Relaxed crystal structures

Cs2Pt2Bi2I (I4/mmm), relaxed in r2SCAN+rVV10:
{"group": "I4/mmm", "cell": {"a": 4.773, "c": 22.053}, "sites": [["I", "2a", 0, 0, 0], ["Cs", "4e", 0, 0, 0.4028], ["Bi", "4e", 0, 0, 0.192], ["Pt", "4d", 0, 0.5, 0.25]]}

La2Pt2I (P63/mmc), relaxed in r2SCAN+rVV10:
{"group": "P6_3/mmc", "cell": {"a": 4.509, "c": 16.787}, "sites": [["I", "2a", 0, 0, 0], ["La", "4f", "1/3", "2/3", 0.1444], ["Pt", "2b", 0, 0, 0.25], ["Pt", "2d", "1/3", "2/3", 0.75]]}

Ba2Pt2I (P63/mmc), relaxed in r2SCAN+rVV10:
{"group": "P6_3/mmc", "cell": {"a": 4.553, "c": 18.417}, "sites": [["I", "2a", 0, 0, 0], ["Ba", "4f", "1/3", "2/3", 0.14], ["Pt", "2b", 0, 0, 0.25], ["Pt", "2d", "1/3", "2/3", 0.75]]}

Ba2Pt2I (P63/mmc), relaxed in LDA:
{"group": "P6_3/mmc", "cell": {"a": 4.467, "c": 18.091}, "sites": [["I", "2a", 0, 0, 0], ["Ba", "4f", "1/3", "2/3", 0.1384], ["Pt", "2b", 0, 0, 0.25], ["Pt", "2d", "1/3", "2/3", 0.75]]}

Ba3Pt2Bi2I (R-3m), relaxed in r2SCAN+rVV10:
{"group": "R-3m", "cell": {"a": 4.766, "c": 41.834}, "sites": [["Ba", "3a", 0, 0, 0], ["Ba", "6c", 0, 0, 0.1079], ["Pt", "6c", 0, 0, 0.3921], ["Bi", "6c", 0, 0, 0.2772], ["I", "3b", 0, 0, 0.5]]}

Ba3Pt2Bi2I (P63/mmc), relaxed in r2SCAN+rVV10:
{"group": "P6_3/mmc", "cell": {"a": 4.767, "c": 27.86}, "sites": [["I", "2a", 0, 0, 0], ["Ba", "2c", "1/3", "2/3", 0.25], ["Ba", "4f", "1/3", "2/3", 0.0878], ["Pt", "4e", 0, 0, 0.1631], ["Bi", "4f", "1/3", "2/3", 0.6642]]}

Sr3Pt2Bi2I (P63/mmc), relaxed in r2SCAN+rVV10:
{"group": "P6_3/mmc", "cell": {"a": 4.699, "c": 26.076}, "sites": [["I", "2a", 0, 0, 0], ["Sr", "2c", "1/3", "2/3", 0.25], ["Sr", "4f", "1/3", "2/3", 0.0892], ["Pt", "4e", 0, 0, 0.1629], ["Bi", "4f", "1/3", "2/3", 0.6651]]}
